Relaxed structures from a DFT study of gaseous Ga(EtCp)Me; name: (ethylcyclopentadienyl)(methyl)gallium

They can include metastable forms and fragments. An ion may have rearranged or come apart. Learned potentials proposed many of the starting structures.

The neutral form of Ga(EtCp)Me (8 C, 1 Ga and 12 H atoms, doublet), relaxed in ωB97X-D3(BJ):
21
pbc="F F F"
Ga 1.408 -0.82 -1.083
C -0.425 -1.503 0.194
C -0.118 -0.125 0.405
C -0.975 1.054 0.026
C -1.978 1.415 1.128
C 1.118 -0.083 1.118
C 1.499 -1.425 1.441
C 0.555 -2.293 0.876
H -1.318 -1.878 -0.311
H -1.517 0.832 -0.909
H -0.332 1.924 -0.188
H -2.649 0.567 1.339
H -1.456 1.667 2.064
H -2.597 2.278 0.836
H 1.622 0.827 1.449
H 2.408 -1.716 1.969
H 0.596 -3.383 0.884
C 1.087 0.488 -2.608
H 0.05 0.374 -2.96
H 1.237 1.512 -2.234
H 1.783 0.289 -3.435

The cation of Ga(EtCp)Me (8 C, 1 Ga and 12 H atoms, charge +1, singlet), relaxed in ωB97X-D3(BJ):
21
pbc="F F F"
Ga 0.82 -0.574 -0.76
C 0.899 0.998 0.704
C -0.422 0.966 0.136
C -1.715 0.744 0.876
C -1.67 -0.414 1.873
C -0.275 1.208 -1.273
C 1.116 1.415 -1.564
C 1.841 1.288 -0.341
H 1.145 0.852 1.756
H -2.519 0.589 0.14
H -1.956 1.684 1.4
H -2.635 -0.518 2.389
H -1.463 -1.372 1.366
H -0.901 -0.261 2.646
H -1.092 1.247 -1.995
H 1.542 1.625 -2.546
H 2.921 1.383 -0.22
C 1.058 -2.451 -1.1
H 2.13 -2.689 -1.075
H 0.532 -3.026 -0.326
H 0.646 -2.695 -2.089

The anion of Ga(EtCp)Me (8 C, 1 Ga and 12 H atoms, charge -1, singlet), relaxed in ωB97X-D3(BJ):
21
pbc="F F F"
Ga 0.067 -1.637 -1.053
C 0.103 1.667 -1.294
C 0.246 1.22 0.036
C 1.339 1.617 0.997
C 2.154 0.435 1.536
C -0.813 0.308 0.301
C -1.617 0.21 -0.881
C -1.032 1.043 -1.864
H 0.805 2.326 -1.815
H 0.911 2.173 1.854
H 2.017 2.324 0.487
H 2.946 0.767 2.232
H 1.505 -0.275 2.074
H 2.619 -0.122 0.706
H -1.03 -0.169 1.261
H -2.539 -0.367 -0.981
H -1.388 1.166 -2.891
C -1.368 -2.972 -0.268
H -0.9 -3.949 -0.036
H -1.886 -2.611 0.641
H -2.141 -3.155 -1.042
